Relaxed structures: amorphous Ti62Bi17Te21 oxide

A learned potential made each cell by melting and quenching, and DFT then relaxed it at 0 K.

A cell of the glass, with its volume free (Bi6O65Te7Ti21), relaxed in r2SCAN+rVV10:
99
Lattice="11.0695 0 0 0 11.0695 0 0 0 11.0695" pbc="T T T"
Ti 2.528 0.508 0.114
O 8.703 8.834 0.05
Ti 10.263 10.029 0.074
Ti 6.864 4.983 0.406
O 8.391 4.112 0.466
O 10.004 6.282 0.479
O 1.782 6.919 0.606
O 3.928 1.706 0.658
O 3.175 4.183 0.652
Bi 6.749 8.618 1.035
O 10.299 2.51 1.136
O 2.494 10.172 1.447
O 1.5 1.802 1.489
Te 0.406 6.192 1.672
O 7.391 10.545 1.765
O 7.406 2.184 1.947
O 10.457 10.456 1.894
Te 6.122 0.807 2.11
Ti 8.891 3.261 2.085
O 6.585 5.529 2.152
Ti 3.231 2.895 2.265
Ti 10.987 1.081 2.373
O 4.947 3.22 2.518
O 0.086 7.829 2.49
O 8.374 7.877 2.544
O 4.928 9.432 2.517
Te 3.158 8.888 2.632
O 9.15 4.82 3.003
O 9.654 1.887 3.398
O 2.59 4.131 3.517
Ti 8.152 6.339 3.467
O 3.303 1.488 3.64
Ti 9.827 8.811 3.734
Bi 5.208 4.939 3.822
O 0.67 0.695 4.036
O 6.296 0.775 4.003
O 2.709 9.772 4.225
O 6.626 6.619 4.439
O 0.23 3.412 4.559
O 6.786 3.72 4.613
O 8.931 10.034 4.656
Ti 2.477 0.51 4.815
O 9.209 7.289 4.777
O 0.248 9.02 4.853
Ti 6.96 2.038 5.146
Ti 10.574 1.875 5.152
Ti 1.939 3.637 5.223
Te 6.634 8.694 5.177
O 4.82 8.493 5.506
O 8.645 1.508 5.653
O 1.687 1.904 5.976
O 3.868 3.684 5.985
O 2.518 7.395 6.033
O 6.851 10.266 6.405
O 3.342 10.906 6.359
O 1.406 4.774 6.533
O 9.08 5.178 6.465
Ti 3.337 9.05 6.474
O 10.68 0.118 6.559
O 5.92 1.982 6.64
Ti 11.065 9.252 6.584
Ti 8.607 10.825 6.59
O 7.165 7.649 6.7
Ti 8.974 7.031 6.81
O 10.916 7.276 6.897
O 10.518 2.707 6.975
Ti 1.464 6.469 7.103
O 9.286 9.121 7.154
Te 5.04 3.479 7.439
O 1.518 9.381 7.648
Te 9.684 4.136 7.962
Bi 0.872 1.248 8.116
O 4.057 8.694 8.108
O 8.247 0.584 8.225
O 8.015 3.37 8.247
O 4.366 2.182 8.639
O 8.916 6.694 8.611
Bi 5.343 10.82 8.684
O 1.867 6.617 8.891
Bi 5.604 7.223 9.001
O 3.462 4.473 9.162
O 10.605 2.388 9.491
Bi 2.055 8.716 9.724
Te 8.135 1.637 9.811
O 6.091 9.082 9.872
O 10.843 8.465 10.024
O 3.546 10.753 9.952
O 2.11 2.109 10.052
O 6.436 0.882 10.231
Ti 9.362 7.365 10.257
Ti 4.069 3.067 10.412
Ti 2.71 5.585 10.395
O 4.093 6.839 10.5
O 0.849 10.807 10.459
O 9.246 0.247 10.585
O 5.711 3.859 10.581
O 7.216 6.571 10.619
O 0.857 4.615 10.692
Ti 0.612 2.903 10.912

A cell of the glass, with its volume free (Bi6O65Te7Ti21), relaxed in r2SCAN+rVV10:
99
Lattice="11.1236 0 0 0 11.1236 0 0 0 11.1236" pbc="T T T"
O 5.499 5.019 0.044
O 3.477 8.952 0.044
O 9.994 5.286 0.071
O 5.677 10.395 0.221
O 4.617 1.972 0.345
Bi 8.077 4.194 0.333
Ti 2.463 10.608 0.352
O 0.983 6.639 0.477
O 9.621 2.485 0.566
O 1.069 9.436 0.597
Ti 10.264 9.446 0.555
O 10.524 0.211 0.653
O 1.774 1.356 0.791
O 7.072 1.424 1.069
Ti 2.348 7.803 1.075
Ti 8.809 0.804 1.252
Ti 5.563 6.656 1.325
O 8.54 9.94 1.444
O 7.504 6.442 1.512
O 3.657 6.566 1.462
O 3.192 3.747 1.639
Ti 10.564 6.028 1.583
O 9.896 7.821 1.571
O 3.504 11.001 1.804
Ti 3.295 1.977 1.989
O 6.047 8.352 2.017
Ti 7.988 8.195 2.102
Bi 5.445 10.552 2.648
O 9.425 5.063 2.725
O 2.179 8.392 2.737
O 0.806 5.207 2.752
O 5.398 5.512 2.817
O 8.924 1.153 3.038
Ti 3.551 5.15 2.977
O 4.744 1.602 3.169
O 2.093 1.863 3.523
Te 0.381 1.123 3.563
O 7.048 3.396 3.652
O 8.161 7.956 3.83
O 10.604 2.797 3.899
Bi 7.46 5.582 3.906
Ti 10.849 4.837 4.133
O 4.358 9.453 4.137
O 3.931 3.902 4.245
O 3.038 6.399 4.182
Ti 8.593 2.453 4.394
Ti 5.369 2.825 4.375
Ti 3.072 8.241 4.421
O 10.505 6.649 4.568
O 6.899 1.272 4.938
O 8.97 4.262 5.156
O 9.49 9.652 5.23
O 0.192 0.577 5.331
Ti 9.467 7.783 5.45
O 1.704 8.788 5.63
O 0.769 4.545 5.707
O 6.015 5.257 5.816
O 9.071 1.795 6.039
O 4.225 7.658 6.061
O 5.155 2.601 6.176
Ti 9.652 11.105 6.226
O 8.238 6.797 6.382
O 5.186 0.038 6.751
Te 6.542 1.383 6.812
Te 4.497 5.779 6.774
O 10.569 7.843 7.036
Bi 5.929 8.916 6.995
Te 0.476 3.348 7.127
Bi 8.178 4.806 7.248
Te 1.289 7.786 7.171
O 7.91 10.807 7.164
O 2.057 0.472 7.273
O 10.327 10.684 7.881
O 10.195 4.309 7.952
O 5.553 6.92 7.988
Ti 3.729 0.294 8.085
O 1.738 4.143 8.265
O 5.088 4.616 8.513
O 1.387 9.104 8.48
Ti 0.974 10.984 8.524
O 4.445 9.607 8.55
O 4.292 1.782 8.701
Ti 8.562 10.192 8.981
O 6.955 9.239 9.076
O 0.303 1.44 9.394
O 7.777 5.52 9.51
Ti 6.029 5.852 9.581
O 2.55 11.079 9.693
Te 0.942 5.45 9.892
O 2.782 5.823 9.936
O 7.008 2.957 9.961
O 9.77 9.131 10.032
O 8.324 0.347 10.115
Bi 3.764 3.746 10.179
Ti 5.236 9.137 10.198
Te 6.194 1.312 10.488
O 5.707 7.428 10.635
O 1.023 3.771 10.816
Ti 0.224 2.04 11.054

A cell of the glass, with its volume free (Bi6O65Te7Ti21), relaxed in r2SCAN+rVV10:
99
Lattice="11.0388 0 0 0 11.0388 0 0 0 11.0388" pbc="T T T"
O 0.261 3.444 0.027
O 2.008 8.735 0.007
Te 8.279 3.024 0.239
Ti 9.033 7.431 0.524
Bi 5.834 8.498 0.55
O 7.307 4.385 1.111
Ti 2.053 10.272 1.097
O 6.21 10.905 1.073
O 4.654 2.72 1.378
Ti 4.488 0.743 1.508
O 2.611 1.087 1.467
Bi 1.88 3.176 1.48
O 3.829 9.987 1.471
O 9.926 10.948 1.611
O 8.065 1.84 1.653
O 8.033 8.976 1.739
Ti 7.995 10.92 1.816
O 10.524 7.619 1.857
O 8.067 6.569 2.115
O 0.218 2.184 2.466
Te 0.398 6.221 2.682
O 1.227 10.215 2.733
Ti 7.816 4.785 2.943
O 2.082 7.133 3.004
Ti 10.957 0.453 3.093
O 3.688 4.498 3.12
Ti 4.939 3.012 3.215
O 9.501 4.21 3.209
Bi 4.17 6.602 3.209
O 4.876 1.11 3.27
O 6.541 3.625 3.615
Te 7.911 7.773 3.631
O 6.077 8.229 3.592
O 7.496 10.884 3.602
O 1.266 4.091 4.018
O 9.428 1.539 4.098
Ti 10.574 3.023 4.19
O 10.151 10.119 4.297
O 7.428 5.996 4.353
O 10.776 6.692 4.352
O 0.797 1.383 4.743
Bi 5.624 10.42 4.789
Bi 0.744 8.723 4.945
O 4.111 3.015 5.028
Ti 2.727 4.364 5.061
Ti 8.766 11.005 5.09
O 3.974 5.991 5.2
O 6.276 1.287 5.752
O 10.339 3.802 5.911
O 3.348 8.566 6.041
O 7.48 9.81 5.963
O 3.459 0.659 6.182
Ti 1.658 1.289 6.304
O 1.986 3.206 6.43
O 1.872 5.689 6.354
O 10.221 8.506 6.398
O 9.53 0.736 6.546
Ti 4.983 2.211 6.489
O 1.428 10.325 6.452
Te 7.835 3.956 6.579
Ti 3.397 6.694 6.979
O 6.001 3.679 7.069
Ti 0.517 4.545 7.081
O 5.179 10.124 7.058
Te 3.208 9.989 7.32
O 7.928 5.503 7.588
O 5.764 7.666 7.695
Ti 6.694 9.258 7.775
O 8.485 2.82 7.96
O 1.199 1.232 8.115
O 4.137 5.548 8.054
Ti 8.98 1.025 8.201
O 4.313 1.988 8.237
O 10.918 5.839 8.217
O 8.288 8.367 8.242
Te 10.154 8.445 8.26
O 7.347 0.195 8.392
O 2.517 7.729 8.351
O 0.479 3.575 8.656
O 10.079 10.343 8.692
Bi 6.209 6.025 8.955
Ti 0.8 1.967 9.676
O 5.947 9.596 9.685
O 9.977 1.474 9.784
Te 4.439 2.753 9.942
Ti 0.124 5.052 9.956
Ti 6.569 0.274 10.141
Ti 2.659 7.332 10.137
O 6.853 2.261 10.24
O 2.574 2.64 10.295
O 4.678 0.942 10.505
O 1.641 5.839 10.562
O 4.398 7.081 10.589
O 7.379 7.308 10.629
O 9.929 8.823 10.702
Ti 10.142 10.641 10.669
O 0.892 0.216 10.816
O 9.767 5.912 10.801
O 8.241 10.933 10.816

A cell of the glass, with its volume free (Bi6O65Te7Ti21), relaxed in r2SCAN+rVV10:
99
Lattice="10.8112 0 0 0 10.8112 0 0 0 10.8112" pbc="T T T"
O 9.313 1.723 0.296
O 4.351 1.501 0.436
O 8.066 4.038 0.398
Ti 4.449 9.235 0.443
Ti 10.514 5.574 0.511
O 7.888 8.236 0.743
O 1.239 6.492 0.841
O 0.215 3.924 0.947
Ti 7.479 10.068 0.931
O 4.147 7.49 1.045
O 0.8 1.197 1.051
O 10.405 9.66 1.167
Te 5.853 2.298 1.285
O 3.697 5.012 1.581
O 6.612 6.302 1.56
O 9.296 6.068 1.737
Ti 10.362 2.462 1.847
O 6.888 0.837 2.021
Ti 7.945 4.794 1.98
O 5.923 9.142 1.986
O 3.723 10.072 2.077
Bi 2.613 1.117 2.503
Ti 4.997 5.869 2.479
Ti 7.188 7.802 2.516
O 9.405 0.849 2.78
O 4.682 2.306 2.842
O 8.239 9.477 2.843
O 9.02 3.522 2.88
O 6.219 4.427 2.961
Ti 10.254 9.684 3.011
O 0.576 2.613 3.421
Bi 1.459 6.488 3.401
O 0.027 8.062 3.455
Ti 4.699 9.402 3.526
O 5.344 7.507 3.579
O 1.116 10.479 3.641
Ti 8.083 0.499 3.916
O 7.834 6.773 3.996
O 10.809 5.257 4.249
O 4.239 5.362 4.223
Ti 5.028 3.479 4.323
O 3.227 8.375 4.413
Ti 10.267 3.602 4.534
O 6.156 10.266 4.487
O 3.639 10.799 4.456
O 6.575 2.129 4.627
O 9.376 10.194 4.895
O 3.568 2.84 5.061
Ti 2.064 10.004 5.135
O 8.975 1.838 5.171
Ti 4.079 6.911 5.323
O 8.559 4.388 5.438
Ti 7.3 6.009 5.517
O 2.228 6.292 5.533
O 6.143 4.343 5.773
Te 7.535 2.88 6.123
Te 9.759 8.068 6.051
Te 5.314 0.225 6.163
O 5.8 6.904 6.151
O 1.229 8.726 6.235
O 1.701 0.648 6.266
O 0.185 3.208 6.263
O 4.71 9.301 6.59
O 7.11 0.32 6.827
Bi 2.292 2.713 6.831
O 8.274 6.918 6.77
Bi 10.056 0.537 6.861
O 10.712 6.841 7.142
Ti 1.788 6.939 7.264
O 3.693 7.037 7.297
O 9.481 9.25 7.482
O 5.049 2.857 7.697
Te 10.283 4.823 7.947
Ti 5.328 8.002 8.002
O 1.386 5.154 8.102
Te 5.603 4.616 8.366
O 6.811 9.119 8.357
O 5.153 0.41 8.456
O 8.583 1.324 8.459
O 7.427 4.099 8.581
Ti 7.033 0.179 8.856
O 2.792 1.741 8.876
O 1.697 7.986 8.916
Te 2.318 9.79 8.898
O 6.29 6.707 9.022
O 10.148 3.298 9.081
O 0.529 10.582 9.211
Ti 4.471 1.935 9.304
Bi 8.234 7.811 9.375
O 4.28 8.567 9.398
O 9.951 5.909 9.574
Ti 8.425 2.758 9.74
O 6.727 1.794 10.033
O 4.828 3.964 9.981
O 8.508 10.264 10.16
Bi 3.099 6.09 10.635
O 6.025 10.137 10.617
O 2.715 9.966 10.723
Ti 10.431 0.189 10.777

A cell of the glass, with its volume free (Bi6O65Te7Ti21), relaxed in r2SCAN+rVV10:
99
Lattice="10.9551 0 0 0 10.9551 0 0 0 10.9551" pbc="T T T"
Bi 9.242 0.113 0.109
O 9.436 3.738 0.088
O 2.072 6.124 0.125
O 1.389 0.064 0.258
O 3.348 8.622 0.332
O 1.236 3.802 0.462
O 5.217 6.681 0.668
Ti 5.462 4.77 0.761
O 0.594 8.382 0.772
O 8.326 7.894 1.04
Ti 10.591 3.562 1.42
O 3.669 4.597 1.38
O 10.629 1.733 1.681
O 8.016 0.557 1.781
Ti 2.059 5.24 1.902
O 10.861 5.475 1.861
Ti 1.025 0.372 2.069
Te 5.944 1.402 2.136
O 6.158 4.219 2.264
O 10.695 10.178 2.538
Ti 0.981 8.485 2.614
Te 5.172 8.714 2.64
O 2.244 9.842 2.57
O 5.173 10.689 2.584
O 2.144 6.913 2.735
Ti 8.525 8.042 2.879
O 4.339 2.111 3.021
O 9.496 3.694 3.11
O 1.541 3.978 3.154
O 10.307 7.557 3.213
O 8.166 6.337 3.357
O 6.888 8.853 3.438
O 1.76 1.337 3.497
Ti 9.847 5.541 3.473
O 5.177 6.709 3.468
Bi 9.027 1.521 3.612
O 6.905 1.734 3.716
Ti 2.917 2.877 3.791
O 3.957 4.611 4.143
Te 5.853 5.003 4.268
O 4.227 8.902 4.27
O 1.076 8.689 4.634
O 9.034 9.072 4.682
Bi 2.63 10.47 4.805
Bi 3.366 6.79 4.858
O 10.557 5.955 5.082
Ti 10.511 7.993 5.44
O 3.041 2.569 5.587
O 5.85 3.084 5.582
O 8.656 2.181 5.921
O 4.534 0.259 6.016
O 5.2 6.008 5.974
Bi 7.291 8.98 6.013
O 7.735 4.819 6.146
Ti 4.553 2.145 6.462
O 8.6 7.383 6.565
O 3.176 8.941 6.638
Te 10.073 0.134 6.728
Ti 7.392 3.051 6.725
O 1.339 0.652 6.794
O 0.817 7.12 6.865
O 10.634 9.292 6.859
Te 0.743 5.181 7.058
O 2.999 6.111 7.145
O 8.216 10.556 7.255
Ti 8.212 5.872 7.54
Ti 4.128 10.299 7.657
O 6.28 1.755 7.799
O 4.636 3.703 7.825
O 9.986 5.228 7.784
Ti 4.709 5.592 7.866
Ti 2.353 7.861 7.919
O 5.788 9.773 8.028
O 3.634 1.246 8.072
O 6.443 6.226 8.324
O 10.393 0.733 8.501
O 1.456 3.125 8.47
O 7.908 3.901 8.451
Te 1.573 1.228 8.598
Ti 6.905 0.129 8.934
O 1.308 5.49 8.892
O 3.973 7.463 8.87
O 2.752 9.856 8.919
O 8.805 7.014 9.322
O 1.076 8.154 9.308
Ti 4.87 2.284 9.364
O 4.04 5.14 9.771
O 8.054 1.588 9.945
O 5.448 0.652 9.958
Ti 2.346 4.184 9.984
O 7.743 9.913 10.021
Ti 7.861 3.448 10.136
O 3.33 2.618 10.231
Bi 10.886 6.637 10.429
Te 7.28 7.271 10.381
O 5.99 3.279 10.573
Ti 3.727 6.926 10.627
Ti 1.899 9.383 10.585
O 7.276 5.41 10.908

A cell of the glass, with its volume free (Bi4O64Te8Ti21), relaxed in r2SCAN+rVV10:
97
Lattice="10.8135 0 0 0 10.8135 0 0 0 10.8135" pbc="T T T"
Bi 5.42 9.076 0.054
O 1.841 10.399 0.061
Ti 6.712 4.412 0.184
O 2.462 2.155 0.38
Ti 0.604 6.318 0.406
O 5.631 2.672 0.557
O 8.115 3.203 0.608
Ti 8.785 1.33 0.831
O 2.508 5.74 0.826
O 9.875 10.54 0.823
O 8.146 5.564 1.025
O 10.643 4.954 1.126
O 7.363 8.188 1.197
O 5.677 5.142 1.522
Bi 3.841 3.631 1.569
O 1.187 7.695 1.595
O 10.042 2.381 1.762
Ti 3.116 7.409 1.949
O 4.435 8.798 1.978
Ti 9.15 4.127 2.054
O 7.752 0.839 2.29
Te 1.388 1.42 2.425
O 9.639 7.419 2.619
O 1.656 3.292 2.657
O 3.926 6.115 2.944
O 3.218 1.137 2.961
Te 8.005 8.293 2.99
O 7.618 4.197 3.227
Ti 6.116 5.108 3.352
O 0.441 9.757 3.427
O 5.157 3.366 3.537
Ti 0.511 7.941 3.56
O 10.052 4.206 3.684
O 6.956 6.901 3.668
O 2.55 8.048 3.721
O 1.252 6.007 3.884
Bi 4.076 10.11 3.879
O 6.297 10.355 4.06
Te 7.461 1.02 4.158
Ti 0.941 4.248 4.166
O 0.763 1.478 4.268
O 8.994 0.04 4.663
Ti 3.202 6.183 4.693
O 2.9 4.292 4.802
O 5.092 5.337 5.017
Ti 0.082 10.733 5.008
O 10.321 7.939 5.156
Ti 4.473 3.342 5.263
O 5.324 1.623 5.682
O 4.192 7.485 5.797
Te 9.069 6.608 5.919
O 1.385 9.878 5.89
O 0.709 4.001 6.066
O 4.128 10.097 6.14
O 2.987 2.071 6.352
O 1.987 6.367 6.382
O 0.03 1.215 6.714
O 7.884 7.879 6.679
O 7.853 4.888 6.802
O 5.164 3.896 6.927
Ti 1.417 2.539 7.023
Te 5.513 6.674 6.957
Ti 4.599 0.761 7.133
Bi 2.694 8.865 7.176
O 8.557 10.439 7.346
O 10.194 6.319 7.398
Ti 1.047 5.428 7.516
O 8.428 2.261 7.574
O 5.515 8.346 7.907
Ti 7.227 9.299 7.944
Ti 9.626 0.839 8.029
O 2.475 4.057 8.037
O 6.023 0.12 8.17
O 4.177 6.059 8.201
Te 8.284 3.953 8.341
O 0.02 3.766 8.369
Ti 4.253 3.846 8.429
O 3.156 10.631 8.379
O 4.303 2.005 8.824
O 1.53 1.778 8.888
O 10.704 10.253 8.862
O 6.531 3.391 9.15
O 1.468 6.199 9.352
O 7.767 8.639 9.475
O 6.923 5.92 9.733
Ti 2.966 0.754 9.944
Ti 5.965 1.566 9.949
O 9.896 1.795 9.882
Ti 3.264 6.121 9.93
Te 0.572 2.973 10.042
O 4.287 4.568 10.202
O 7.506 0.761 10.326
O 9.893 6.956 10.339
Te 0.18 9.522 10.535
Ti 8.117 6.98 10.631
O 3.693 7.725 10.642
O 4.643 0.301 10.73
